Relaxed structures: amorphous Al67Si25Hf8 oxide

A learned potential made each cell by melting and quenching, and DFT then relaxed it at 0 K.

A cell of the glass, with its volume free (Al24Hf3O60Si9), relaxed in r2SCAN+rVV10:
96
Lattice="10.4134 0 0 0 10.4134 0 0 0 10.4134" pbc="T T T"
Al 8.7 0.402 0.249
Si 8.192 5.035 0.409
O 5.371 7.923 0.396
O 7.252 1.468 0.512
O 0.014 7.443 0.599
O 9.756 4.67 0.714
O 7.838 9.232 0.659
Al 5.639 6.209 0.779
O 5.168 10.259 0.88
O 6.884 4.863 1.384
O 2.302 7.067 1.632
Al 6.375 8.962 1.619
O 4.483 5.147 1.734
O 9.534 0.749 1.772
Al 6.028 1.183 1.77
O 4.676 2.385 1.987
O 1.68 1.633 2.06
Al 0.314 6.68 2.208
Al 2.878 5.553 2.365
O 6.584 7.385 2.401
Al 5.636 3.858 2.511
O 1.122 5.068 2.519
Si 0.3 1.177 2.716
O 7.034 2.526 2.693
O 9.063 6.533 2.84
Al 3.183 1.98 2.871
O 6.461 10.235 2.936
O 9.934 2.683 3.343
Si 7.714 7.071 3.555
Si 8.255 2.373 3.696
Al 0.906 3.874 3.74
O 2.638 3.436 3.781
O 0.842 7.33 3.859
O 3.219 6.02 4.039
O 3.208 8.71 4.047
O 3.659 0.874 4.094
O 0.492 0.478 4.153
O 5.352 3.912 4.268
Si 2.437 7.366 4.367
O 7.988 8.459 4.46
O 8.256 0.965 4.566
O 7.065 6.058 4.57
O 8.018 3.585 4.718
Al 6.946 9.969 4.658
Si 3.724 9.961 4.951
O 0.207 4.704 5.198
Al 6.561 4.682 5.434
Al 0.291 6.494 5.379
O 5.268 9.698 5.391
Al 9.836 0.691 5.51
Hf 3.793 3.614 5.676
O 1.9 7.131 5.944
Al 9.217 3.852 5.963
O 2.301 2.369 6.179
O 9.302 6.846 6.268
O 2.812 9.847 6.34
Al 8.537 8.453 6.376
O 9.877 9.621 6.417
O 5.03 2.329 6.528
O 9.754 2.26 6.487
O 5.135 5.106 6.495
O 7.304 9.682 6.497
O 7.917 4.614 6.85
O 4.403 7.828 7.038
Al 5.805 8.963 7.119
Al 2.379 0.962 7.209
Al 2.675 7.997 7.306
O 6.742 7.196 7.514
Al 5.174 6.365 7.72
O 0.827 0.649 7.937
Si 4.519 2.38 8.098
O 3.543 3.744 8.068
Hf 8.413 6.124 8.11
Al 10.18 1.977 8.236
Al 10.368 9.49 8.19
O 8.967 8.154 8.349
O 1.286 8.392 8.296
O 3.568 1.15 8.45
O 2.887 6.535 8.491
O 10.302 5.614 8.709
O 5.515 9.597 8.711
O 8.706 1.484 9.004
O 5.714 2.631 9.083
O 0.541 3.129 9.215
Al 3.389 5.011 9.214
Al 7.337 2.475 9.497
O 7.903 4.179 9.467
O 5.067 5.668 9.474
Si 0.425 4.574 9.839
O 9.934 9.78 9.882
O 3.151 8.991 9.997
Hf 1.886 7.485 10.091
Si 4.724 9.288 10.055
O 8.016 6.562 10.216
Al 8.999 8.219 10.212
O 1.95 5.061 10.302

A cell of the glass, with its volume free (Al26Hf3O63Si9), relaxed in r2SCAN+rVV10:
101
Lattice="10.5875 0 0 0 10.5875 0 0 0 10.5875" pbc="T T T"
O 8.421 2.406 0.027
Si 1.611 1.877 0.106
Al 2.353 7.054 0.48
O 0.385 7.236 0.494
O 10.152 4.802 0.606
O 4.39 6.855 0.623
Al 9.79 8.509 0.864
O 10.504 10.008 1.116
O 5.905 9.037 1.316
Si 7.698 2.402 1.421
O 6.528 1.268 1.558
O 1.272 1.76 1.661
O 4.585 3.272 1.711
O 7.148 3.868 1.793
Al 10.543 5.989 1.993
O 1.872 6.222 2.016
Al 5.212 7.584 2.125
Al 0.717 0.239 2.337
O 9.414 7.48 2.359
Al 6.437 10.354 2.35
O 8.786 1.993 2.595
Al 5.916 4.176 2.929
O 8.12 9.958 2.85
O 3.525 1.173 3.026
Si 3.733 2.754 3.007
O 3.758 7.985 3.092
O 2.547 3.818 3.153
O 4.818 5.688 3.195
Al 3.101 6.261 3.242
O 6.608 7.38 3.204
O 1.58 9.664 3.388
Si 8.749 0.756 3.603
O 10.289 4.914 3.558
Al 8.22 8.074 3.573
O 5.543 10.052 3.809
O 10.317 0.431 3.868
Hf 3.453 9.989 3.909
O 4.975 3.114 4.121
Al 1.277 4.311 4.259
O 7.036 4.824 4.276
O 2.084 5.905 4.616
Al 5.959 6.229 4.596
Al 8.82 5.044 4.684
O 8.627 6.81 4.845
O 8.023 1.107 4.97
Al 0.741 10.163 5.122
O 7.833 9.08 5.154
O 2.23 0.523 5.417
O 1.536 3.102 5.445
Al 5.896 9.314 5.406
O 4.1 9.281 5.7
O 6.032 7.538 5.787
O 1.355 8.593 5.849
Al 5.177 3.318 5.917
Al 1.334 6.811 5.905
O 4.894 5.168 5.985
Si 2.336 1.971 6.239
O 8.931 3.993 6.153
Al 7.807 7.561 6.268
O 0.054 5.852 6.371
O 10.296 0.032 6.504
O 3.973 2.107 6.466
Hf 8.252 10.559 6.627
O 6.17 10.583 6.668
Al 2.882 8.765 6.792
O 6.584 2.912 6.875
O 2.887 6.973 6.852
Si 3.972 5.769 7.231
Si 8.122 3.107 7.298
O 7.904 6.258 7.42
Al 9.501 5.323 7.596
O 8.152 8.744 7.621
O 8.869 1.659 7.711
O 1.626 1.809 7.666
O 3.173 4.459 7.679
Al 0.141 0.957 8.119
Hf 4.882 0.521 8.18
O 3.16 9.808 8.176
O 4.704 6.569 8.419
O 8.535 4.026 8.589
O 0.323 4.386 8.778
O 9.771 6.63 8.867
Al 8.234 7.427 8.85
O 0.643 10.005 8.883
Al 2.069 4.259 8.97
O 5.876 9.891 9.259
O 4.981 1.984 9.389
Si 2.098 9.844 9.521
O 0.258 2.013 9.771
O 2.086 5.839 9.809
Al 0.281 5.88 9.926
Si 5.247 6.221 9.905
O 6.64 7.101 9.898
Al 9.644 3.441 9.966
O 5.263 4.656 10.068
O 2.555 0.628 10.261
O 2.62 3.168 10.291
O 8.434 8.622 10.321
O 2.544 8.632 10.424
Al 6.686 8.881 10.351
Al 4.509 3.178 10.524

A cell of the glass, with its volume free (Al24Hf3O62Si10), relaxed in r2SCAN+rVV10:
99
Lattice="10.6409 0 0 0 10.6409 0 0 0 10.6409" pbc="T T T"
O 2.535 0.653 0.134
O 5.117 9.696 0.122
Al 4.402 0.761 0.216
O 7.692 0.907 0.172
O 3.004 8.296 0.24
O 8.312 8.488 0.186
O 4.893 2.396 0.326
O 7.239 3.604 0.253
O 2.397 4.046 0.251
Si 8.317 2.392 0.42
Al 1.862 9.612 0.434
Al 4.698 8.114 0.898
Si 5.804 3.472 1.017
Al 8.093 10.077 1.009
O 4.877 4.803 1.117
O 6.314 7.256 1.162
O 0.67 1.905 1.398
Si 3.327 4.511 1.576
O 9.634 10.388 1.834
O 4.297 0.624 2.102
O 8.629 2.381 2.082
O 2.797 5.925 2.105
O 1.602 9.879 2.19
O 7.014 9.539 2.341
Al 7.46 7.764 2.421
Hf 2.269 1.213 2.523
O 3.301 3.176 2.523
Al 9.999 1.357 2.575
O 6.11 3.02 2.572
O 9.286 7.701 2.564
O 4.409 8.597 2.646
Al 0.016 9.09 2.619
Al 5.432 10.143 2.98
O 0.932 7.5 3.192
Al 4.741 2.195 3.48
Hf 3.038 7.321 3.529
Al 7.429 2.156 3.571
Si 10.142 6.816 3.689
O 0.64 1.523 3.812
O 9.943 5.242 3.831
O 6.069 0.927 3.862
O 7.146 7.131 3.961
O 8.802 1.046 4.122
O 3.263 1.432 4.253
O 10.3 9.572 4.267
O 4.137 6.055 4.417
O 7.531 3.257 4.953
Si 9.176 10.378 5.009
O 4.953 3.158 5.068
O 10.021 7.201 5.297
Al 6.823 8.07 5.305
O 5.212 8.702 5.443
Al 0.278 1.888 5.487
O 2.445 7.907 5.523
Al 9.897 5.158 5.645
O 7.951 9.569 5.667
Al 3.296 2.301 5.812
O 10.435 3.49 5.915
Al 4.238 5.217 5.893
Si 6.335 3.422 5.987
O 2.972 4.073 6.217
O 10.034 0.462 6.31
Al 0.864 7.461 6.287
O 1.671 2.051 6.464
Al 3.94 8.186 6.497
O 0.812 5.681 6.589
O 4.175 1.153 6.708
O 5.845 4.843 6.67
Al 1.323 3.921 6.838
O 8.605 5.181 6.821
O 7.483 7.552 6.877
O 4.23 6.554 7.176
O 6.429 2.434 7.294
O 0.712 8.92 7.303
Al 7.607 9.295 7.533
O 6.292 10.453 7.471
Si 5.445 1.193 7.611
Si 10.589 10.272 7.704
Si 8.192 6.348 7.784
O 3.813 8.878 8.175
Al 5.289 5.652 8.366
O 9.161 9.704 8.353
O 0.573 0.705 8.713
O 1.524 3.666 8.653
O 9.333 7.015 8.702
O 4.162 4.427 8.904
O 7.011 5.966 8.912
O 6.707 8.667 8.945
Al 5.276 9.683 8.942
O 4.872 0.803 9.096
O 2.207 6.207 9.189
Al 3.296 7.541 9.291
Si 2.647 4.674 9.369
Al 9.646 8.424 9.657
O 4.913 6.994 9.806
Hf 0.917 2.146 10.038
Al 6.803 7.368 10.105
O 9.651 2.642 10.18
O 0.423 8.98 10.405

A cell of the glass, with its volume free (Al26Hf3O63Si9), relaxed in r2SCAN+rVV10:
101
Lattice="10.3791 0 0 0 10.3791 0 0 0 10.3791" pbc="T T T"
O 4.34 3.97 0.403
Al 3.092 5.238 0.508
O 3.852 6.877 0.543
Al 7.804 3.836 0.623
O 1.619 4.172 0.652
Al 9.321 0.94 0.771
Al 4.188 0.08 0.877
O 6.004 0.602 0.854
O 2.132 10.017 1.034
O 8.174 6.852 1.215
O 3.404 1.678 1.37
O 9.303 4.412 1.466
O 6.545 4.792 1.498
O 0.289 1.869 1.626
O 7.956 2.102 1.6
O 9.11 10.031 1.944
Al 0.511 3.625 1.988
Al 4.097 7.7 2.095
Si 6.657 1.277 2.164
Al 5.024 4.149 2.154
Al 9.518 6.072 2.313
Al 6.905 6.298 2.348
O 10.336 7.644 2.331
O 3.399 4.988 2.39
O 4.181 9.459 2.425
Hf 1.926 1.105 2.611
O 5.642 2.484 2.719
O 0.724 5.291 2.813
O 5.611 7.296 2.753
Si 9.881 9.044 2.917
O 2.615 7.208 3.061
Si 2.227 5.617 3.322
O 6.565 0.193 3.386
O 1.692 2.957 3.394
O 0.975 9.748 3.509
O 8.162 6.025 3.564
O 5.559 4.7 3.936
Al 4.808 9.831 4.083
O 3.497 0.793 4.237
Al 1.955 8.424 4.202
O 8.972 8.767 4.28
Al 5.958 3.064 4.379
O 10.039 3.142 4.878
O 7.565 3.409 4.88
O 2.172 5.171 4.877
Al 7.648 9.869 4.859
O 3.541 8.637 4.982
O 8.472 0.957 5.11
O 0.811 7.467 5.096
Al 1.291 3.566 5.194
Hf 7.116 5.537 5.296
Si 8.758 2.448 5.505
O 5.945 9.583 5.466
O 5.133 2.25 5.589
Si 3.7 1.603 5.665
O 5.827 6.874 5.819
Al 9.503 7.854 5.947
O 2.387 2.484 6.052
O 8.896 6.17 6.199
Al 4.344 7.639 6.2
Al 1.378 6.22 6.298
O 8.116 8.879 6.544
O 3.582 0.615 6.935
O 0.73 4.633 6.851
O 3.16 6.399 6.865
O 8.702 2.673 7.135
O 7.115 4.691 7.158
Al 6.492 9.172 7.157
O 0.36 1.055 7.288
O 0.443 7.494 7.362
Al 1.993 1.342 7.69
O 4.533 3.938 7.731
O 4.798 8.497 7.699
Hf 9.102 4.646 7.753
Si 3.774 5.314 7.987
O 6.17 0.152 8.18
Al 9.578 1.581 8.454
Al 4.292 10.239 8.451
Al 6.105 4.461 8.581
O 5.051 6.044 8.726
O 2.394 10.269 8.773
Si 0.166 7.294 8.95
O 2.187 2.639 8.952
O 9.931 3.259 9.149
O 2.595 5.274 9.095
O 0.087 5.686 9.178
O 9.039 7.788 9.246
Al 1.125 4.108 9.295
Al 6.477 1.304 9.518
O 4.547 1.371 9.469
O 7.797 5.374 9.477
Al 4.874 7.652 9.54
O 8.278 1.102 9.617
O 6.721 3.138 9.645
O 6.572 7.814 9.775
O 1.203 8.153 9.821
O 0.101 0.308 9.882
Si 7.879 6.966 10.003
O 4.348 9.249 10.012
Si 1.427 9.776 9.981
Al 3.488 2.553 10.166

A cell of the glass, with its volume free (Al26Hf3O65Si10), relaxed in r2SCAN+rVV10:
104
Lattice="10.5082 0 0 0 10.5082 0 0 0 10.5082" pbc="T T T"
O 5.463 2.778 0.202
O 2.989 4.811 0.193
Al 3.872 8.793 0.368
Al 9.553 4.968 0.513
O 10.113 7.99 0.882
O 8.004 2.2 1.025
Al 6.74 3.653 1.133
O 5.483 5.057 1.2
O 2.842 7.129 1.248
O 6.995 8.347 1.16
O 0.684 5.565 1.343
Al 8.744 9.04 1.256
Si 2.312 5.558 1.439
O 1.845 2.991 1.568
O 9.286 0.024 1.862
Al 3.446 1.847 1.889
O 8.733 5.717 1.877
O 3.466 9.223 2.122
Si 8.758 1.45 2.27
Al 10.161 6.793 2.438
O 4.889 0.852 2.578
Si 2.617 7.906 2.721
O 4.375 3.175 2.774
O 2.17 0.986 2.856
Si 1.189 2.279 2.94
O 10.062 2.265 2.869
O 6.811 3.772 2.945
Al 5.028 4.955 2.882
O 3 5.248 2.864
Al 6.826 7.833 2.862
O 1.085 7.715 3.049
O 8.63 8.203 3.151
O 7.555 1.375 3.437
Al 5.821 2.173 3.354
O 6.505 6.228 3.373
Al 8.047 5.207 3.544
Al 4.381 9.96 3.473
O 5.886 9.021 3.746
O 9.766 5.763 3.984
O 3.606 7.628 3.955
O 1.661 3.129 4.26
Al 2.826 4.422 4.531
O 4.606 5.017 4.71
Si 9.053 8.745 4.743
O 9.245 10.32 4.779
Al 7.959 0.867 5.122
O 5.587 2.405 5.066
O 4.059 10.046 5.245
O 7.689 4.605 5.26
O 1.893 5.787 5.315
Al 5.993 4.119 5.396
Al 0.172 6.288 5.385
O 10.266 7.968 5.353
O 7.663 8.313 5.605
Al 5.909 9.099 5.555
O 1.692 0.652 5.831
O 6.564 0.138 5.942
Hf 3.394 7.078 5.87
O 10.265 3.206 6.078
O 7.845 2.156 6.265
O 3.059 3.641 6.331
Si 2.781 10.079 6.349
O 2.268 8.535 6.382
Hf 1.399 2.445 6.549
Al 8.679 3.685 6.483
O 5.168 7.856 6.573
Al 6.137 1.746 6.729
O 10.036 5.858 6.951
O 5.606 3.782 7.065
Al 7.945 8.04 7.367
Si 4.095 4.228 7.478
O 4 5.872 7.49
O 7.337 6.428 7.633
O 9.108 9.248 7.751
O 3.146 10.456 7.876
O 8.341 3.789 8.189
Al 5.554 6.944 8.24
O 5.617 1.325 8.279
Si 0.184 5.89 8.424
O 1.409 1.824 8.543
O 1.142 4.573 8.546
O 6.646 8.541 8.534
O 8.898 1.288 8.862
O 3.733 3.546 8.883
Al 7.622 5.228 8.903
O 0.998 7.193 8.896
Si 9.189 10.255 8.99
Al 2.071 0.261 9.247
O 5.825 5.391 9.193
O 9.391 5.879 9.469
O 0.239 10.053 9.535
Al 8.704 2.775 9.704
Al 4.943 1.311 9.821
Hf 1.723 3.256 9.944
O 5.035 7.787 10.021
Al 0.781 8.411 10.093
Si 6.414 8.929 10.121
O 8.104 9.663 10.143
Al 4.717 4.45 10.224
O 2.365 9.239 10.178
O 3.188 1.373 10.485
O 10.235 3.384 10.451
O 7.863 4.3 10.467
O 5.291 10.133 10.502

A cell of the glass, with its volume free (Al24Hf3O60Si9), relaxed in r2SCAN+rVV10:
96
Lattice="10.3739 0 0 0 10.3739 0 0 0 10.3739" pbc="T T T"
Al 4.174 7.106 0.193
O 5.65 8.191 0.265
Al 0.373 9.278 0.637
O 7.352 10.276 0.658
O 10.064 5.74 1.11
Al 7.057 8.546 1.184
O 7.237 4.214 1.323
Si 8.562 0.79 1.357
O 2.65 1.361 1.505
O 5.365 1.978 1.7
O 7.919 7.093 1.684
O 3.367 7.018 1.772
O 9.63 10.109 1.896
Al 8.506 5.348 1.995
O 2.046 3.882 2.082
O 1.352 9.141 2.187
Al 0.735 4.936 2.33
Al 6.643 2.914 2.449
O 4.315 9.612 2.43
O 8.145 1.878 2.498
Al 2.923 8.58 2.521
Si 2.156 2.39 2.692
Al 4.31 0.985 2.825
O 9.64 4.087 2.84
O 6.897 8.815 2.925
O 0.687 1.832 3.18
O 1.345 6.214 3.366
Si 7.847 7.491 3.492
O 7.931 5.793 3.643
Al 3.252 6.232 3.573
O 3.388 2.213 3.697
O 5.089 6.418 3.677
O 9.374 7.975 3.726
Al 9.522 2.516 3.755
Hf 0.429 9.954 3.878
O 6.308 3.577 3.969
O 5.445 0.479 4.181
O 3.304 7.991 4.198
Hf 5.286 8.621 4.195
Al 0.183 6.898 4.543
O 2.21 0.031 4.569
O 9.372 0.756 4.749
Hf 6.291 5.296 4.839
O 3.169 5.014 4.88
O 6.913 7.523 4.933
O 0.856 8.382 5.145
O 9.03 3.139 5.359
Si 5.628 0.823 5.77
O 10.227 5.789 5.776
Al 2.697 0.775 6.08
O 5.786 9.497 6.132
O 6.991 1.442 6.242
Al 8.7 1.567 6.164
O 4.307 1.398 6.405
Al 9.19 4.601 6.389
Si 3.406 5.376 6.417
Al 2.051 8.279 6.376
O 1.467 1.894 6.458
O 5.041 5.209 6.644
O 7.531 5.175 6.58
O 2.97 6.868 6.761
O 8.384 8.79 7.153
O 2.746 9.706 7.203
Si 6.783 8.794 7.273
Al 1.367 3.167 7.528
O 2.707 4.338 7.548
O 10.041 3.646 7.671
Al 6.322 5.754 7.781
O 6.09 7.468 7.773
O 0.858 8.274 7.751
O 8.963 1.358 7.988
Al 9.587 8.072 8.25
O 6.548 9.873 8.576
Al 2.053 9.004 8.82
O 9.529 6.466 8.929
Si 9.719 2.528 9.015
Al 8.188 0.138 9.216
O 1.013 2.369 9.202
O 6.855 5.24 9.305
Al 3.018 4.58 9.385
O 3.566 8.381 9.445
Al 4.997 9.439 9.515
O 9.296 9.181 9.648
O 6.486 2.607 9.707
O 1.45 5.183 9.746
O 4.286 5.652 9.696
O 4.221 0.595 9.818
O 8.904 3.693 9.812
O 3.455 2.937 9.859
O 1.478 10.252 9.929
Si 7.328 3.943 10.035
Si 0.316 6.271 10.033
Al 2.405 1.397 10.119
O 9.159 1.371 10.319
Al 4.952 2.107 10.33
O 0.996 7.737 10.327
